Relaxed surfaces of La2ZnMn3Ge4 (P42/mcm)

Miller indices refer to the conventional cell with roughly a = 6.0 Å, c = 11.0 Å. A slab's termination, or an adsorbate's site, needn't be the most stable one. Unless it was free, the lattice is the bulk crystal's, which may come from another functional.

A (001) slab (32 Ge, 16 La, 24 Mn and 8 Zn atoms, net moment 2 μB), relaxed in r2SCAN:
80
Lattice="8.4506 0 0 0 8.4845 0 0 0 37.6114" pbc="T T F"
La 4.225 2.131 8.187
La 4.225 6.354 8.187
Ge 2.202 0 9.111
Ge 6.249 0 9.111
Ge 2.165 4.242 9.123
Ge 6.286 4.242 9.123
Zn 0 0 10.39
Mn 0 4.242 10.523
Mn 2.082 2.113 10.585
Mn 6.368 2.113 10.585
Mn 2.082 6.372 10.585
Mn 6.368 6.372 10.585
Mn 4.225 0 10.708
Zn 4.225 4.242 10.668
Ge 0 2.107 12.038
Ge 0 6.378 12.038
Ge 4.225 2.113 12.066
Ge 4.225 6.371 12.066
La 2.095 0 13.305
La 6.356 0 13.305
La 2.116 4.242 13.29
La 6.334 4.242 13.29
Ge 0 2.139 14.615
Ge 4.225 2.108 14.649
Ge 0 6.345 14.615
Ge 4.225 6.376 14.649
Mn 4.225 0 16.039
Mn 2.104 2.121 16.047
Mn 6.347 2.121 16.047
Mn 0 4.242 16.025
Mn 2.104 6.363 16.047
Mn 6.347 6.363 16.047
Zn 0 0 16.066
Zn 4.225 4.242 16.08
Ge 2.13 0 17.489
Ge 6.321 0 17.489
Ge 2.084 4.242 17.487
Ge 6.367 4.242 17.487
La 0 2.109 18.815
La 4.225 2.133 18.797
La 0 6.376 18.815
La 4.225 6.351 18.797
Ge 2.142 0 20.124
Ge 6.309 0 20.124
Ge 2.095 4.242 20.122
Ge 6.355 4.242 20.122
Zn 0 0 21.532
Zn 4.225 4.242 21.546
Mn 4.225 0 21.587
Mn 2.122 2.121 21.564
Mn 6.329 2.121 21.564
Mn 0 4.242 21.572
Mn 2.122 6.364 21.564
Mn 6.329 6.364 21.564
Ge 0 2.134 22.962
Ge 4.225 2.103 22.996
Ge 0 6.351 22.962
Ge 4.225 6.381 22.996
La 2.109 0 24.321
La 6.342 0 24.321
La 2.131 4.242 24.307
La 6.32 4.242 24.307
Ge 0 2.129 25.546
Ge 0 6.355 25.546
Ge 4.225 2.135 25.573
Ge 4.225 6.349 25.573
Zn 0 0 26.943
Mn 0 4.242 26.903
Mn 2.143 2.129 27.026
Mn 6.308 2.129 27.026
Mn 2.143 6.355 27.026
Mn 6.308 6.355 27.026
Mn 4.225 0 27.088
Zn 4.225 4.242 27.221
Ge 2.061 0 28.488
Ge 6.39 0 28.488
Ge 2.023 4.242 28.5
Ge 6.427 4.242 28.5
La 0 2.111 29.425
La 0 6.373 29.425

A (001) slab (16 Ge, 8 La, 12 Mn and 4 Zn atoms, net moment 1.8 μB), relaxed in r2SCAN with the first 20 atoms held:
40
Lattice="5.9875 0 0 -0.024 5.9874 0 0 0 36.2988" pbc="T T F"
La 1.479 1.485 13.313
La 4.485 4.503 13.313
Ge 4.484 1.497 14.624
Ge 1.48 4.49 14.624
Mn 2.994 0 16.047
Mn -0.012 2.994 16.047
Mn 2.982 2.994 16.017
Zn 0 0 16.096
Ge 1.511 1.517 17.493
Ge 4.453 4.471 17.493
La 4.494 1.488 18.806
La 1.47 4.5 18.806
Ge 1.511 1.517 20.118
Ge 4.453 4.471 20.118
Zn 0 0 21.515
Mn 2.994 0 21.564
Mn -0.012 2.994 21.564
Mn 2.982 2.994 21.594
Ge 4.484 1.497 22.987
Ge 1.48 4.49 22.987
La 4.498 1.484 8.058
La 1.466 4.504 8.058
Ge 1.5 1.506 8.934
Ge 4.463 4.481 8.934
Zn 0 0 10.522
Mn 2.994 0 10.54
Mn -0.012 2.994 10.54
Mn 2.982 2.994 10.538
Ge 4.483 1.499 11.962
Ge 1.481 4.489 11.962
La 1.482 1.488 24.322
La 4.481 4.499 24.322
Ge 4.476 1.506 25.562
Ge 1.488 4.482 25.562
Zn 0 0 26.943
Mn 2.994 0 27.038
Mn -0.012 2.994 27.038
Mn 2.982 2.994 27.028
Ge 1.435 1.441 28.288
Ge 4.528 4.546 28.288

A (101) slab (32 Ge, 16 La, 24 Mn and 8 Zn atoms), relaxed in r2SCAN:
80
Lattice="5.9875 0 0 0.0479 25.0228 0 0 0 24.8171" pbc="T T F"
Ge 4.501 4.254 7.853
Ge 4.496 10.625 7.857
Ge 4.525 16.765 7.853
Ge 4.52 23.136 7.857
Zn 0.134 2.376 8.422
La 1.495 11.706 8.419
Zn 0.158 14.887 8.422
La 1.519 24.218 8.419
Mn 2.917 2.381 8.519
La 1.485 5.374 8.454
Mn 3.02 8.68 8.507
Mn 5.968 8.673 8.512
Mn 2.94 14.893 8.519
La 1.509 17.885 8.454
Mn 3.044 21.192 8.507
Mn 5.992 21.184 8.512
Ge 4.496 0.406 8.948
Ge 4.511 6.595 8.891
Ge 4.52 12.918 8.948
Ge 4.535 19.106 8.891
Ge 1.504 9.201 10.468
Ge 1.528 21.712 10.468
Ge 1.481 2.981 10.561
Ge 1.505 15.492 10.561
Mn 2.991 0.945 11.019
Mn 3.079 7.243 11.025
Zn 5.912 7.206 11.027
Mn 3.015 13.456 11.019
Zn 5.936 19.717 11.027
Mn 3.103 19.754 11.025
Mn 5.954 0.957 11.054
La 4.485 4.115 11.104
La 4.501 10.39 11.139
Mn 5.978 13.468 11.054
La 4.509 16.627 11.104
La 4.525 22.901 11.139
Ge 1.52 5.325 11.726
Ge 1.509 11.526 11.694
Ge 1.544 17.836 11.726
Ge 1.533 24.037 11.694
Ge 4.443 1.456 13.091
Ge 4.479 7.767 13.123
Ge 4.467 13.967 13.091
Ge 4.503 20.278 13.123
La 1.479 2.666 13.713
La 1.486 8.902 13.678
La 1.502 15.177 13.713
La 1.51 21.414 13.678
Mn 2.973 5.836 13.798
Mn 5.997 5.824 13.763
Mn 2.909 12.049 13.792
Zn 0.076 12.086 13.791
Mn 2.997 18.347 13.798
Mn 6.021 18.335 13.763
Zn 0.099 24.598 13.791
Mn 2.932 24.56 13.792
Ge 4.482 3.8 14.256
Ge 4.484 10.091 14.349
Ge 4.506 16.311 14.256
Ge 4.508 22.603 14.349
Ge 1.452 0.186 15.927
Ge 1.467 6.375 15.869
Ge 1.476 12.697 15.927
Ge 1.491 18.886 15.869
Mn 3.047 4.399 16.298
Mn 2.968 10.612 16.311
Mn 6.007 10.62 16.305
Mn 3.071 16.911 16.298
Mn 2.992 23.123 16.311
Mn 6.031 23.131 16.305
La 4.479 1.407 16.363
Zn 5.83 4.405 16.395
La 4.493 7.586 16.398
La 4.503 13.918 16.363
Zn 5.854 16.916 16.395
La 4.517 20.097 16.398
Ge 1.462 2.527 16.964
Ge 1.492 8.667 16.96
Ge 1.486 15.038 16.964
Ge 1.516 21.179 16.96

A (100) slab (32 Ge, 16 La, 24 Mn and 8 Zn atoms), relaxed in r2SCAN:
80
Lattice="5.9875 0 0 0 21.9714 0 0 0 27.6149" pbc="T T F"
Mn 3.058 2.807 8.021
Mn 3.058 13.793 8.021
Zn 5.639 3.106 8.067
Zn 5.639 14.092 8.067
Ge 4.487 1.106 9.238
Ge 4.487 12.092 9.238
Ge 1.495 4.326 9.271
La 4.455 5.791 9.303
Ge 4.466 9.588 9.332
La 1.464 10.772 9.349
Ge 1.495 15.312 9.271
La 4.455 16.777 9.303
Ge 4.466 20.573 9.332
La 1.464 21.758 9.349
Ge 1.472 6.891 9.381
Ge 1.472 17.877 9.381
Mn 2.978 2.699 10.733
Mn 5.976 2.715 10.75
Mn 2.978 13.684 10.733
Mn 5.976 13.7 10.75
Mn 2.956 8.282 10.878
Mn 5.967 8.268 10.871
Mn 2.956 19.268 10.878
Mn 5.967 19.254 10.871
Ge 1.484 1.299 12.243
Ge 4.454 4.195 12.21
Ge 1.484 12.285 12.243
Ge 4.454 15.18 12.21
La 1.463 5.515 12.329
La 4.471 10.953 12.335
La 1.463 16.5 12.329
La 4.471 21.938 12.335
Ge 4.448 6.841 12.353
Ge 1.47 9.681 12.359
Ge 4.448 17.827 12.353
Ge 1.47 20.667 12.359
Mn 2.989 2.73 13.74
Zn 5.955 2.776 13.734
Mn 2.989 13.716 13.74
Zn 5.955 13.762 13.734
Zn 5.972 8.21 13.88
Mn 2.951 8.256 13.875
Mn 2.951 19.241 13.875
Zn 5.972 19.195 13.88
La 1.468 0.033 15.28
Ge 4.469 1.304 15.256
Ge 1.491 4.145 15.262
La 4.477 5.471 15.286
La 1.468 11.019 15.28
Ge 4.469 12.29 15.256
Ge 1.491 15.13 15.262
La 4.477 16.457 15.286
Ge 1.486 6.791 15.405
Ge 4.456 9.686 15.371
Ge 1.486 17.777 15.405
Ge 4.456 20.672 15.371
Mn 2.983 2.703 16.737
Mn 5.96 2.718 16.744
Mn 2.983 13.689 16.737
Mn 5.96 13.703 16.744
Mn 2.961 8.287 16.882
Mn 5.951 8.271 16.865
Mn 2.961 19.273 16.882
Mn 5.951 19.257 16.865
Ge 4.468 4.095 18.234
Ge 4.468 15.08 18.234
La 4.475 0.213 18.266
Ge 1.473 1.398 18.282
La 1.484 5.195 18.312
Ge 4.445 6.66 18.344
La 4.475 11.199 18.266
Ge 1.473 12.384 18.282
La 1.484 16.18 18.312
Ge 4.445 17.645 18.344
Ge 1.452 9.88 18.377
Ge 1.452 20.866 18.377
Zn 0.3 7.88 19.548
Zn 0.3 18.865 19.548
Mn 2.882 8.179 19.593
Mn 2.882 19.164 19.593

A (201) slab (32 Ge, 16 La, 24 Mn and 8 Zn atoms, net moment 0.9 μB), relaxed in r2SCAN with the first 31 atoms held:
80
Lattice="5.9875 0 0 0.024 22.7726 0 0 0 28.2629" pbc="T T F"
Ge 4.484 11.471 11.779
Zn 5.987 18.513 12.146
Mn 2.982 7.203 12.167
Mn 5.975 7.174 12.159
Mn 2.994 18.56 12.159
Ge 4.453 2.858 12.514
Ge 1.511 14.234 12.552
La 1.47 4.117 12.887
La 4.494 15.508 12.869
Ge 4.453 5.391 13.204
Ge 1.511 16.766 13.242
Mn 2.97 1.064 13.597
Zn 5.964 1.111 13.61
Mn 2.982 12.421 13.589
Mn 5.975 12.45 13.597
Ge 1.48 8.153 13.977
Ge 4.484 19.539 13.978
La 4.485 9.415 14.334
La 1.479 20.808 14.31
Ge 1.48 10.684 14.666
Ge 4.484 22.07 14.667
Zn 5.964 6.339 15.034
Mn 2.97 6.387 15.047
Mn 5.975 17.773 15.047
Mn 2.982 17.802 15.055
Ge 1.487 2.06 15.44
Ge 4.453 13.457 15.402
La 4.47 3.334 15.757
La 1.47 14.716 15.775
Ge 1.487 4.593 16.13
Ge 4.453 15.99 16.092
Mn 3.1 2.522 7.987
Zn 5.691 2.725 8.061
Ge 4.484 20.94 8.209
La 1.475 22.14 8.564
Ge 4.473 0.582 8.789
Zn 5.705 7.627 9.325
Mn 2.97 19.263 9.326
Mn 6.001 19.265 9.326
Mn 3.116 7.85 9.365
Ge 1.487 3.599 9.583
Ge 4.51 14.941 9.655
La 4.463 4.853 10.03
La 1.478 16.12 10.003
Ge 1.495 6.164 10.281
Ge 4.499 17.427 10.263
Mn 2.995 1.755 10.663
Mn 5.948 1.783 10.672
Zn 0.091 13.223 10.669
Mn 2.949 13.231 10.705
Ge 4.503 9.043 11.075
Ge 1.494 20.313 11.115
La 1.47 10.221 11.469
La 4.491 21.553 11.487
Ge 1.471 0.064 11.772
Mn 2.971 0.234 16.519
Mn 5.964 0.244 16.534
Zn 0.026 11.74 16.533
Mn 2.927 11.697 16.53
Ge 4.469 7.308 16.884
Ge 1.465 18.783 16.957
La 1.47 8.613 17.119
La 4.484 20.101 17.255
Ge 4.469 9.89 17.54
Ge 1.488 21.257 17.553
Mn 3.016 16.995 17.936
Mn 2.981 5.576 18.004
Mn 5.976 5.563 18.028
Zn 5.854 17.013 17.984
Ge 4.462 1.348 18.256
Ge 1.464 12.778 18.459
La 1.461 2.538 18.576
La 4.478 14.086 18.639
Ge 4.467 3.735 18.921
Ge 1.447 15.29 18.988
Mn 2.977 10.872 19.341
Mn 5.972 10.873 19.339
Ge 1.493 6.69 19.71
La 4.486 7.867 20.015
Ge 1.489 9.089 20.338
